Relaxed structures from a DFT study of interstitial H near the interface of amorphous HfO2 on amorphous SiO2

They can include metastable forms and reference structures, such as a clean host or a free molecule. Learned potentials proposed many of the starting structures, and made any amorphous part.

A periodic cell (HHf80O300Si70, net moment 1 μB), relaxed in HSE06:
451
Lattice="11 11 0 -11 11 0 0 0 24.3671" pbc="T T T"
O -3.979 14.71 0.051
O 7.119 14.751 0.052
Hf -7.661 10.795 0.162
Hf 3.355 10.817 0.219
Si -3.033 13.391 0.17
Si 8.016 13.38 0.164
Hf -2.964 18.365 0.151
Hf -3.107 7.253 0.314
O 0.533 8.847 0.268
O 1.354 3.204 0.519
O 1.201 14.29 0.567
O 0.796 19.774 0.575
Hf -6.721 7.629 0.916
Hf 4.318 7.619 0.894
O -3.998 12.281 0.917
O 7.02 12.291 0.894
O -1.651 2.782 1.033
Hf -0.27 4.584 1.118
O -1.719 13.822 1.061
Hf -0.426 15.631 1.146
O -1.979 5.735 1.188
O 6.227 8.014 1.202
O -4.818 8.052 1.233
O -9.346 11.326 1.187
O 1.683 11.241 1.266
O -2.026 8.678 1.4
Hf -0.179 10.495 1.364
O -1.986 19.733 1.4
Hf -0.169 21.457 1.384
Hf -3.754 10.095 1.463
Hf 7.268 10.112 1.472
O -2.283 16.844 1.506
O -7.036 11.938 1.839
O -7.574 9.305 1.873
O 3.475 9.296 1.879
O -2.008 11.156 1.945
O 4 11.914 1.872
O 8.997 11.167 1.975
Hf -8.798 13.09 2.115
Hf 2.234 13.113 2.066
O 0.719 5.869 2.292
O 0.643 16.862 2.291
O 3.46 6.719 2.482
O -6.847 14.405 2.545
O 4.127 14.377 2.521
O 3.402 17.705 2.466
Hf -5.363 12.977 2.688
Hf 5.654 12.983 2.717
Hf -3.129 5.053 2.794
O 0.136 12.355 2.83
O 0.151 1.366 2.864
O 0.232 9.063 2.86
O -5.187 10.815 2.908
O 5.848 10.833 2.929
O 7.375 14.056 2.905
O -3.634 14.026 2.969
O 0.191 20.154 2.992
Hf -1.767 1.929 3.09
O -1.188 4.16 3.127
Hf -1.77 12.895 3.091
O -1.188 15.117 3.22
Hf -3.092 15.977 3.235
Hf 1.619 18.648 3.23
Hf 1.658 7.601 3.277
O -3.437 9.197 3.304
O 7.528 9.151 3.293
O 1.458 3.445 3.412
Hf -1.656 8.294 3.404
O 1.483 14.432 3.414
Hf -1.671 19.306 3.405
Hf -7.286 10.47 3.49
Hf 3.731 10.472 3.495
O -5.028 5.453 3.562
Hf 4.024 5.107 3.697
Hf 4.008 16.095 3.67
O -5.009 16.514 3.654
O -8.48 12.008 3.934
O 2.525 12.01 3.902
O -2.695 6.593 4.081
Hf 0.338 4.982 4.312
Hf 0.392 15.99 4.321
O -2.651 17.688 4.337
O -0.093 7.113 4.422
O -2.801 11.606 4.354
O 8.178 11.628 4.359
O -0.086 18.116 4.392
O -8.239 8.767 4.452
O 2.757 8.781 4.478
O 2.181 5.972 4.601
O -5.652 12.702 4.622
O 5.347 12.722 4.641
O 2.192 16.985 4.593
Hf -4.345 10.142 4.838
Hf 6.682 10.116 4.845
Hf 1.11 1.992 5.027
Hf 1.137 12.981 5.011
O -1.006 2.369 5.131
O -6.334 10.199 5.209
O 4.696 10.181 5.204
O -0.983 13.326 5.155
O 3.871 3.896 5.33
O -1.705 9.047 5.313
O 3.867 14.893 5.318
O -1.726 20.108 5.305
O -4.844 8.224 5.403
O -3.328 15.44 5.44
Hf -4.389 6.23 5.471
O 6.155 8.186 5.46
O 4.537 17.294 5.528
O -3.498 4.409 5.646
O 4.485 6.303 5.576
O -10.719 11.191 5.708
O 0.292 11.167 5.686
Hf -4.443 17.242 5.706
O 1.252 3.899 5.816
O 1.274 14.884 5.819
O -0.869 5.308 5.985
O -0.808 16.313 6.013
Hf -6.839 8.37 6.119
Hf 4.133 8.386 6.142
Hf -1.794 11.355 6.081
Hf 9.202 11.352 6.075
Hf -1.166 18.313 6.209
Hf -1.122 7.315 6.268
Hf -6.547 13.212 6.342
Hf 4.466 13.235 6.366
Hf -1.97 3.64 6.561
Hf 2.741 5.164 6.59
O -8.57 12.668 6.622
O 2.435 12.655 6.622
Hf -1.884 14.629 6.575
Hf 2.761 16.162 6.577
O -3.688 10.673 6.68
O 7.307 10.666 6.69
O -2.959 6.81 6.986
O 0.501 8.071 7.141
O -2.608 12.849 7.147
O -2.935 17.796 7.067
O 0.465 19.045 7.123
O 8.398 12.833 7.161
Hf 0.833 21.083 7.244
O -8.217 9.723 7.341
Hf 0.848 10.113 7.251
O 2.792 9.729 7.35
O 3.149 18.029 7.402
O 3.169 7.026 7.462
O -6.101 11.57 7.527
O 4.895 11.572 7.531
O -5.081 13.894 7.588
O 5.923 13.882 7.638
O -1.177 10.333 7.763
O 9.812 10.327 7.764
O 3.428 3.703 7.943
O -5.913 8.737 7.895
O 5.09 8.757 7.897
O 3.44 14.696 7.937
O 0.043 3.052 8.04
O 1.241 5.541 8.011
O 0.025 14.062 8.016
O 1.274 16.506 8.028
O -5.152 16.777 8.077
O -5.218 5.776 8.191
Hf -4.225 11.991 8.228
Hf 6.778 11.986 8.234
Hf 1.844 2.253 8.523
O -2.168 4.277 8.475
Hf 1.848 13.272 8.516
O -2.178 15.266 8.475
O -10.092 11.46 8.702
O 0.902 11.488 8.708
Hf 1.688 7.431 8.807
Hf 1.694 18.412 8.781
Hf -3.23 6.04 8.88
Hf -6.967 10.337 8.933
Hf 4.041 10.353 8.948
Hf -3.196 17.042 8.959
Hf -0.172 4.646 9.23
O -1.214 6.528 9.221
Hf -5.874 15.015 9.236
Hf -0.162 15.646 9.244
O -1.196 17.507 9.244
Hf 4.91 7.375 9.331
Hf 5.125 15.025 9.266
Hf -6.08 7.37 9.353
O -7.646 12.276 9.508
O 3.342 12.287 9.512
O 0.437 8.957 9.587
O -4.889 10.45 9.578
O 6.104 10.456 9.583
O -2.557 12.13 9.639
O 8.439 12.123 9.647
O 0.438 19.934 9.576
O -7.805 8.494 9.65
O 3.2 8.502 9.665
Hf -0.893 10.822 9.742
Hf 10.102 10.817 9.732
O -4.04 7.601 9.808
O 6.938 7.61 9.798
O 3.812 5.793 9.932
O 3.762 16.815 9.948
O -5.014 13.212 10.041
O 5.975 13.209 10.083
O -4.086 4.622 10.185
O -4.108 15.626 10.185
O 1.41 3.56 10.282
O 1.4 14.55 10.293
O 1.074 6.281 10.491
O 1.065 17.265 10.481
O -1.929 9.287 10.647
Hf -3.009 13.91 10.584
Hf 7.986 13.913 10.588
O 9.078 9.28 10.654
O -1.148 3.711 10.886
Hf -0.598 7.683 10.882
O -1.147 14.706 10.893
Hf -0.58 18.675 10.882
Hf -3.937 9.357 10.984
Hf 7.066 9.359 10.981
O -6.991 14.642 11.008
O 3.997 14.657 11.029
O -0.159 0.924 11.137
O -0.177 11.926 11.161
O -5.863 8.34 11.297
O 5.13 8.345 11.281
O -7.082 10.588 11.26
O 3.905 10.595 11.27
Hf 2.611 5.071 11.449
Hf -6.79 12.669 11.393
Hf 4.207 12.68 11.399
Hf 2.597 16.088 11.456
O -2.043 17.626 11.842
Hf 0.287 2.639 11.881
O -2.01 6.655 11.917
Hf 0.289 13.634 11.914
Si -6.813 9.311 12.206
Si 4.189 9.31 12.203
O -3.656 10.876 12.177
O 7.334 10.885 12.162
O -8.616 12.894 12.342
O 2.379 12.906 12.365
O -3.124 13.419 12.441
O 7.859 13.429 12.446
O 0.354 7.938 12.563
O 0.364 18.81 12.579
O 7.264 8.191 12.945
O -5.546 12.566 12.904
O 5.436 12.563 12.917
O 1.047 4.372 12.953
O 3.494 5.89 13.026
O -3.739 8.211 12.988
O -8.091 8.714 12.986
O 2.94 8.701 13.025
Si 6.999 12.185 13.045
O 0.994 15.369 13.017
O 3.495 16.927 13.008
Si -3.986 12.181 13.055
Si -2.591 7.076 13.335
Si -2.62 18.015 13.273
O -5.793 9.738 13.425
O 5.221 9.727 13.415
O 0.327 1.965 13.77
Si -9.165 12.434 13.831
O 0.336 12.941 13.803
O -9.115 10.857 13.949
Si 1.851 12.43 13.858
O 1.943 10.854 13.979
Si 0.064 7.636 14.108
Si 6.182 8.649 14.124
O -3.312 16.807 14.082
Si 0.042 18.575 14.129
O -1.335 4.179 14.248
O -3.263 5.887 14.188
Si -4.825 8.683 14.159
O -1.535 7.831 14.309
Si -8.748 9.363 14.335
O -1.565 18.745 14.266
Si 0.259 4.586 14.4
Si 4.339 6.031 14.386
O 5.386 7.287 14.389
Si 2.303 9.361 14.376
O -1.358 15.174 14.414
Si 4.33 17.063 14.374
O -5.634 7.329 14.45
Si 0.243 15.566 14.489
O 0.433 6.168 14.623
O -3.544 11.917 14.59
O 7.446 11.906 14.571
O -5.952 15.588 14.638
O 5.092 15.643 14.591
O 0.423 17.145 14.736
O 0.98 8.654 14.947
O -8.202 13.114 14.908
O 2.819 13.104 14.937
O 0.928 19.661 14.915
Si -2.563 4.777 15.142
Si -2.648 15.809 15.181
O -3.925 9.397 15.299
O 7.073 9.355 15.269
O -7.661 9.342 15.519
O 3.371 9.347 15.585
O -3.754 3.841 15.747
Si -3.266 10.848 15.745
Si 7.634 10.833 15.734
O 3.453 17.284 15.736
O 0.734 3.914 15.787
O 3.54 6.328 15.783
O -3.799 14.82 15.781
O 0.743 14.884 15.868
Si -5.419 14.873 15.998
Si 5.631 14.943 15.952
O -1.697 10.9 16.195
O 4.997 13.482 16.249
O 9.162 10.896 16.282
O -6.07 13.412 16.294
O -1.811 5.426 16.416
Si -7.628 12.979 16.408
Si 3.467 12.999 16.406
O -2.076 16.671 16.423
O 0.261 1.472 16.812
O 0.4 12.41 16.856
Si -7.626 9.947 17.008
O 6.72 11.239 16.995
O -7.963 11.511 16.963
O 3.267 11.527 17.008
Si 0.874 2.972 17.085
Si 3.373 9.936 17.082
O -4.004 11.262 17.113
Si 0.966 13.929 17.145
Si 4.312 6.215 17.212
O 5.069 15.84 17.2
Si 4.146 17.181 17.201
O -5.972 15.754 17.257
O 2.47 2.926 17.367
O 5.581 7.205 17.384
Si -0.918 11.639 17.42
Si 9.985 11.682 17.44
O 2.568 13.924 17.386
O -5.815 7.377 17.523
O -6.144 9.896 17.534
O 4.768 9.639 17.78
Si -2.13 5.724 17.961
O -3.508 6.489 18.039
O -8.555 9.055 17.971
O 2.315 9.149 18.017
Si -2.021 16.758 18.024
Si 6.151 10.316 18.166
Si -4.786 10.356 18.171
O -1.776 12.784 18.204
O 9.11 12.835 18.199
O 3.014 17.416 18.336
O 0.122 3.504 18.426
O 3.256 6.622 18.364
O 7.097 9.048 18.496
O 0.247 14.408 18.52
O -0.673 17.505 18.492
O -0.97 6.642 18.57
Si -4.602 7.489 18.579
Si 6.532 7.537 18.646
O -4.003 8.991 18.557
O -0.573 10.562 18.587
O 10.395 10.634 18.605
O -3.222 17.576 18.649
O -2.2 15.295 18.656
O -2.318 4.359 18.79
Si -1.338 3.115 19.033
Si -1.255 14.072 19.044
Si 2.629 18.847 19.037
Si 2.582 7.93 19.063
O -5.05 11.219 19.493
O 5.953 11.223 19.466
O 1.189 7.474 19.665
O 1.258 18.649 19.802
Si -0.366 7.267 19.91
Si -0.278 18.231 19.878
O -5.025 7.063 20.086
O 5.808 7.284 20.064
O -7.272 8.327 20.138
Si 9.894 10.2 20.087
Si -1.082 10.267 20.098
O -1.11 19.592 20.168
O 3.508 8.453 20.301
O -1.05 8.672 20.32
O 8.404 10.734 20.398
O -2.58 10.79 20.351
O -1.335 2.831 20.639
Si -3.992 11.499 20.661
Si 7 11.469 20.651
O -1.356 13.863 20.658
O -3.827 13.087 20.782
O 7.189 13.053 20.775
Si -6.225 7.523 21.075
Si 4.637 7.615 21.112
O -0.504 17.185 21.099
O -0.601 6.235 21.152
O 10.871 10.88 21.183
O -0.122 11.014 21.168
Si -2.648 2.81 21.592
Si -2.675 13.857 21.607
O 3.907 6.283 21.657
O 3.974 17.262 21.684
O -3.18 4.288 21.933
O -4.606 10.925 22.022
O 6.31 10.918 21.99
O -3.21 15.331 21.971
O -5.589 8.484 22.227
O 5.321 8.489 22.317
O 1.129 7.549 22.525
O 1.038 12.97 22.542
O 0.98 1.866 22.567
Si -10.587 11.332 22.627
Si 0.447 11.452 22.606
O -5.799 15.259 22.643
O 2.622 4.095 22.719
Si -0.173 6.551 22.669
O 5.235 15.219 22.68
Si -0.346 17.588 22.663
O 1.02 18.512 22.657
Si 3.868 5.158 22.835
O 2.625 15.162 22.799
O -9.291 10.28 22.929
O 1.75 10.383 22.863
Si 3.923 16.157 22.874
Si -4.837 9.691 23.002
Si 6.125 9.715 23.014
O 8.527 13.034 23.015
O -2.493 13.066 23.026
Si -4.262 4.632 23.088
Si -4.314 15.649 23.124
O -1.592 18.451 23.142
Si 2.055 2.746 23.427
O -4.13 6.19 23.387
O -1.328 7.515 23.387
Si 1.576 8.797 23.432
Si 1.986 13.862 23.517
O -4.216 17.173 23.548
O 0.004 5.294 23.632
Si 1.571 19.704 23.557
O -0.244 16.34 23.697
O -7.829 8.634 23.844
O -3.489 9.264 23.788
O 7.499 9.331 23.773
O -7.781 12.698 23.828
H -0.813 8.173 23.934
O 3.114 8.705 23.905
O 10.441 11.049 23.854
O -0.504 11.216 23.857
O 3.097 12.842 24.119
O 3.894 5.967 24.228
O -5.707 10.255 24.269
O 5.291 10.287 24.296
O 3.998 16.945 24.27

A periodic cell (HHf80O300Si70, charge -1), relaxed in HSE06:
451
Lattice="11 11 0 -11 11 0 0 0 24.3671" pbc="T T T"
Hf -2.927 7.315 0.136
O -3.992 14.665 0.065
O 7.054 14.672 0.063
O 0.787 8.731 0.204
Hf 3.102 10.768 0.175
Si 7.966 13.328 0.185
Si -2.974 13.403 0.197
Hf -3.03 18.372 0.168
Hf -7.61 10.788 0.254
O 1.267 3.277 0.554
O 1.116 14.439 0.622
O 0.936 19.834 0.75
Hf 4.272 7.626 0.819
O 6.975 12.225 0.92
Hf -6.628 7.632 0.973
Hf -0.198 10.225 1.035
O -3.888 12.266 0.971
O -1.718 2.709 1.097
O -1.687 13.867 1.102
Hf -0.433 4.477 1.167
O -4.707 8.041 1.216
O 6.182 8.017 1.222
Hf -0.444 15.727 1.172
O -1.936 8.739 1.336
O -9.251 11.386 1.333
O 1.486 11.293 1.37
O -2.313 5.832 1.512
Hf -3.66 10.097 1.467
Hf 7.231 10.059 1.52
O -2.351 16.838 1.524
O -2.061 19.663 1.458
Hf -0.096 21.564 1.532
O 3.233 9.191 1.861
O -7.427 9.375 1.885
O -1.806 11.181 1.939
O -6.879 11.944 1.86
O 3.906 11.862 1.876
O 8.97 11.113 2.005
Hf -8.563 13.226 2.029
Hf 2.259 13.22 2.067
O 0.607 5.829 2.234
O 0.591 17.026 2.289
O 3.461 6.666 2.426
O 4.272 14.342 2.461
O -6.78 14.414 2.527
O 3.409 17.76 2.508
Hf 5.633 12.893 2.683
Hf -5.253 12.967 2.723
O 0.244 9.025 2.796
O 5.738 10.736 2.907
O -5.073 10.818 2.943
O 7.333 13.988 2.947
O 0.052 1.219 2.999
O -3.54 14.026 3.037
Hf -1.839 1.85 3.141
Hf -1.681 12.907 3.081
O 0.321 12.889 3.094
O 0.149 20.204 3.07
O -1.228 4.074 3.208
Hf -3.164 4.953 3.189
Hf 1.676 7.603 3.157
O 1.964 14.919 3.249
Hf 1.598 18.718 3.227
O 1.414 3.406 3.313
O -3.384 9.138 3.25
O -1.133 15.195 3.256
Hf -3.061 15.998 3.278
Hf -1.597 8.262 3.358
O 7.494 9.166 3.379
Hf 3.608 10.447 3.442
Hf -1.701 19.333 3.448
Hf -7.209 10.53 3.519
O -5.07 5.479 3.615
Hf 3.835 15.997 3.611
Hf 4.063 5.141 3.689
O -4.975 16.537 3.673
O -8.409 12.092 3.877
O 2.564 12.091 3.958
Hf 0.364 4.975 4.268
O -2.651 6.652 4.295
O -2.754 11.581 4.325
Hf 0.451 16.061 4.298
O -0.067 7.089 4.374
O -8.235 8.867 4.44
O 8.102 11.593 4.387
O -2.65 17.711 4.387
O -0.09 18.152 4.424
O 2.199 5.931 4.536
O 2.685 8.725 4.474
O -5.659 12.703 4.62
O 5.397 12.634 4.656
O 2.179 17.107 4.682
Hf -4.256 10.061 4.823
Hf 1.084 1.935 4.928
Hf 6.561 10.161 4.866
Hf 1.101 12.928 5.067
O -1.043 2.287 5.165
O -6.246 10.179 5.212
O 4.563 10.173 5.182
O -1.027 13.301 5.232
O 3.873 3.888 5.303
O -1.706 9.064 5.263
O -3.375 4.401 5.408
O -4.836 8.165 5.41
O 3.931 14.915 5.351
O -1.702 20.115 5.364
O 6.098 8.212 5.481
O -3.334 15.47 5.484
Hf -4.493 6.205 5.605
O 4.476 6.293 5.559
O 4.471 17.323 5.603
O 1.253 3.843 5.747
O -10.724 11.158 5.699
O 0.285 11.152 5.733
O 1.299 14.857 5.723
Hf -4.448 17.273 5.727
O -0.833 5.261 5.97
O -0.779 16.312 6.025
Hf -6.87 8.382 6.114
Hf 4.069 8.371 6.12
Hf 9.177 11.301 6.08
Hf -1.814 11.394 6.092
Hf -1.207 7.258 6.159
Hf -1.153 18.311 6.231
Hf -6.577 13.207 6.328
Hf 4.459 13.191 6.329
Hf -1.942 3.598 6.542
Hf 2.712 5.131 6.543
O -8.593 12.631 6.591
Hf -1.88 14.646 6.582
Hf 2.782 16.18 6.592
O 7.271 10.637 6.709
O -3.694 10.682 6.665
O 2.453 12.642 6.662
O -2.973 6.736 7.027
O 0.399 7.997 7.127
O -2.933 17.815 7.089
O 8.366 12.811 7.159
O -2.65 12.875 7.171
O 0.479 19.049 7.152
Hf 0.832 21.088 7.238
O -8.218 9.712 7.333
Hf 0.762 10.026 7.291
O 3.1 6.999 7.399
O 2.72 9.684 7.38
O 4.874 11.542 7.54
O -6.116 11.568 7.523
O 3.192 18.021 7.498
O -5.111 13.895 7.577
O 5.907 13.863 7.609
O -1.239 10.34 7.78
O 9.812 10.32 7.78
O 3.409 3.683 7.911
O -5.911 8.75 7.877
O 5.038 8.725 7.897
O 0.015 3.03 8.009
O 1.232 5.483 8.015
O 0.044 14.069 8
O 3.417 14.697 7.962
O 1.268 16.518 8.022
O -5.202 5.74 8.123
O -5.155 16.786 8.068
Hf -4.247 11.996 8.219
Hf 6.759 11.962 8.236
O -2.187 4.247 8.448
Hf 1.829 2.237 8.479
Hf 1.845 13.233 8.526
O -2.171 15.259 8.503
O -10.096 11.448 8.71
O 0.861 11.464 8.711
Hf 1.664 7.387 8.771
Hf 1.679 18.414 8.801
Hf -3.224 6.008 8.923
Hf -6.97 10.333 8.929
Hf 4.006 10.316 8.945
Hf -3.196 17.039 8.96
Hf -0.19 4.611 9.228
Hf -5.888 15.009 9.213
Hf 5.109 14.995 9.248
Hf -0.15 15.637 9.248
O -1.234 6.467 9.294
Hf -6.105 7.356 9.308
Hf 4.909 7.364 9.349
O -1.196 17.497 9.275
O 0.417 8.93 9.544
O 3.327 12.248 9.527
O -7.662 12.271 9.495
O -4.898 10.447 9.574
O 6.079 10.423 9.595
O -2.568 12.133 9.645
O 0.428 19.934 9.614
O 3.181 8.45 9.669
O -7.809 8.496 9.661
Hf 10.101 10.788 9.746
O 8.422 12.091 9.658
O -4.069 7.584 9.789
O 6.937 7.595 9.823
Hf -0.93 10.827 9.752
O 3.805 5.769 9.902
O -5.023 13.209 10.025
O 3.801 16.785 9.963
O 5.961 13.182 10.068
O -4.102 4.591 10.184
O -4.129 15.626 10.176
O 1.39 3.534 10.273
O 1.397 14.535 10.299
O 1.078 6.268 10.489
O 1.077 17.258 10.497
O -1.937 9.261 10.645
Hf -3.011 13.922 10.564
Hf 7.97 13.875 10.596
O 9.065 9.258 10.669
O -1.164 3.668 10.882
Hf -0.59 7.672 10.889
O -1.143 14.698 10.898
Hf -0.58 18.666 10.911
Hf -3.952 9.337 10.971
Hf 7.056 9.35 10.996
O -7.005 14.63 10.989
O 3.994 14.621 11.025
O -0.175 0.896 11.158
O -0.185 11.909 11.174
O -5.871 8.328 11.282
O 5.127 8.32 11.306
O -7.094 10.58 11.255
O 3.887 10.561 11.282
Hf 2.599 5.056 11.429
Hf 4.203 12.647 11.4
Hf -6.796 12.661 11.373
Hf 2.61 16.062 11.457
Hf 0.286 2.612 11.883
O -1.991 6.642 11.946
Hf 0.285 13.618 11.918
O -2.015 17.623 11.91
O -3.652 10.868 12.148
Si -6.81 9.302 12.195
Si 4.187 9.289 12.224
O 7.335 10.874 12.181
O -8.617 12.879 12.339
O 2.379 12.881 12.365
O -3.134 13.419 12.419
O 7.843 13.415 12.461
O 0.364 7.946 12.568
O 0.38 18.861 12.593
O 5.428 12.541 12.925
O -5.549 12.552 12.882
O 1.029 4.352 12.959
O 3.502 5.871 12.998
O -3.733 8.2 12.983
O 7.285 8.203 12.983
O -8.064 8.708 13.019
Si -3.987 12.172 13.024
O 1.022 15.354 13.003
O 3.5 16.904 13.013
O 2.95 8.678 13.06
Si 6.991 12.169 13.068
Si -2.588 18.045 13.331
Si -2.579 7.079 13.357
O -5.777 9.736 13.403
O 5.225 9.725 13.427
O 0.333 1.931 13.774
Si -9.148 12.434 13.838
O 0.344 12.924 13.807
Si 1.861 12.418 13.863
O 1.966 10.844 14.004
O -9.041 10.863 14.006
Si 0.072 7.64 14.113
Si -4.823 8.675 14.147
Si 6.184 8.652 14.147
Si 0.077 18.602 14.143
O -3.249 5.906 14.234
O -3.279 16.851 14.162
O -1.347 4.175 14.286
O -1.524 7.851 14.318
O -1.341 15.167 14.348
O -1.528 18.79 14.31
Si 0.251 4.58 14.411
Si 4.347 6.02 14.357
O -5.636 7.324 14.434
O 5.383 7.286 14.377
Si 2.319 9.35 14.407
Si -8.685 9.362 14.38
Si 4.331 17.056 14.378
Si 0.258 15.568 14.462
O 0.427 6.163 14.617
O -3.537 11.906 14.556
O 7.436 11.897 14.598
O -5.917 15.591 14.607
O 5.096 15.641 14.616
O 0.44 17.148 14.701
O 2.829 13.11 14.932
O -8.201 13.166 14.898
O 0.987 19.654 14.949
O 0.989 8.646 14.964
Si -2.557 4.792 15.192
Si -2.599 15.786 15.182
O -3.93 9.389 15.291
O 7.06 9.358 15.306
O -7.594 9.335 15.568
O 3.385 9.334 15.618
O 3.531 6.3 15.746
Si -3.292 10.852 15.73
O 3.456 17.296 15.738
O -3.756 3.862 15.795
O 0.728 3.914 15.803
Si 7.622 10.838 15.778
O -3.77 14.812 15.77
O 0.743 14.886 15.843
Si -5.39 14.887 15.975
Si 5.626 14.953 15.988
O -1.742 10.919 16.229
O 9.147 10.912 16.345
O -6.064 13.438 16.283
O 4.985 13.493 16.283
Si -7.622 13.008 16.394
Si 3.453 13.001 16.414
O -1.934 16.557 16.433
O -1.79 5.439 16.459
O 0.253 1.483 16.85
O -7.947 11.528 16.921
O 0.365 12.426 16.855
O 6.708 11.247 17.037
O -4.102 11.279 17.05
O 3.221 11.527 17.003
Si 0.874 2.982 17.11
Si 3.356 9.938 17.113
Si -7.623 9.968 17.052
Si 0.946 13.939 17.131
Si 4.301 6.221 17.179
O -5.928 15.787 17.226
O 5.058 15.862 17.224
Si 4.155 17.217 17.203
O 2.475 2.934 17.373
O 5.521 7.269 17.359
Si -0.934 11.638 17.449
O 2.546 13.929 17.382
O -5.787 7.408 17.485
Si 9.97 11.715 17.496
O -6.207 9.928 17.74
O 4.743 9.694 17.838
Si -2.097 5.767 18.004
O -8.602 9.089 17.983
O 2.305 9.117 18.029
Si -1.996 16.734 18.027
O -3.494 6.506 18.06
Si 6.139 10.337 18.223
Si -4.772 10.385 18.191
O 9.101 12.886 18.231
O 3.229 6.58 18.325
O -1.774 12.779 18.265
O 3.033 17.472 18.343
O 0.138 3.515 18.46
O -3.968 9.017 18.517
O 7.065 9.052 18.541
O 0.227 14.447 18.492
O -0.68 17.508 18.54
O -3.24 17.589 18.472
O -0.95 6.703 18.608
Si -4.588 7.523 18.563
Si 6.51 7.531 18.612
O -0.569 10.532 18.572
O 10.384 10.702 18.69
O -2.217 15.306 18.725
O -2.283 4.41 18.848
Si -1.326 3.149 19.082
Si 2.603 7.893 19.065
Si -1.247 14.086 19.078
Si 2.619 18.889 19.056
O 5.965 11.238 19.525
O -4.896 11.263 19.511
O 1.252 7.417 19.737
O 1.256 18.665 19.828
Si -0.284 18.261 19.909
Si -0.311 7.242 19.983
O 5.836 7.17 20.031
O -5.045 7.117 20.066
Si -0.937 10.279 20.139
O -7.29 8.372 20.162
Si 9.888 10.23 20.164
O -1.118 19.621 20.178
O 3.586 8.413 20.25
O -0.927 8.682 20.393
O 8.399 10.75 20.494
O -2.435 10.798 20.464
O -1.328 2.851 20.685
Si -3.853 11.518 20.694
Si 6.99 11.494 20.728
O -1.277 13.91 20.695
O -3.714 13.108 20.806
O 7.2 13.077 20.804
O 0.12 11.1 21.046
O -0.529 6.125 21.136
Si -6.223 7.574 21.084
Si 4.692 7.581 21.093
O -0.507 17.251 21.153
O -0.117 21.853 21.284
Si -2.645 2.827 21.641
O 3.937 6.279 21.682
Si -2.586 13.883 21.653
O 3.99 17.326 21.732
O -3.204 4.294 21.981
H 1.222 8.832 22
O -4.55 10.978 22.03
O -3.166 15.338 22.022
O 6.279 10.987 22.071
O -5.548 8.539 22.21
O 5.422 8.483 22.234
Si 0.648 11.562 22.519
O 1.04 1.851 22.605
O 0.924 13.19 22.58
O -5.788 15.221 22.616
O 2.623 4.088 22.729
Si -10.551 11.33 22.713
O 5.205 15.236 22.681
Si -0.399 17.692 22.708
Si 3.885 5.138 22.845
Si -0.356 6.198 22.751
O 0.968 18.614 22.758
O 2.089 10.9 22.86
O 2.595 15.267 22.86
Si 3.925 16.206 22.914
Si -4.797 9.739 22.994
Si 6.036 9.746 23.045
O -9.234 10.308 23.038
O 8.522 13.009 23.047
Si -4.295 4.612 23.139
O 1.182 6.64 23.089
O -2.414 13.083 23.068
Si -4.318 15.618 23.14
O -1.661 18.551 23.148
O -1.42 7.275 23.274
Si 1.57 8.215 23.27
Si 2.015 2.802 23.497
O -4.182 6.15 23.521
O -0.612 4.852 23.614
O -0.419 11.107 23.634
Si 1.906 13.988 23.586
O -4.24 17.14 23.569
O 3.119 8.499 23.716
O -0.312 16.443 23.731
Si 1.62 19.731 23.679
O -3.437 9.312 23.762
O 7.408 9.379 23.839
O -7.772 8.63 23.903
O 10.511 11.076 23.968
O -7.829 12.843 24.118
O 3.968 5.882 24.266
O 5.076 10.204 24.271
O -5.661 10.305 24.257
O 2.966 12.995 24.324
O 4.039 16.97 24.322
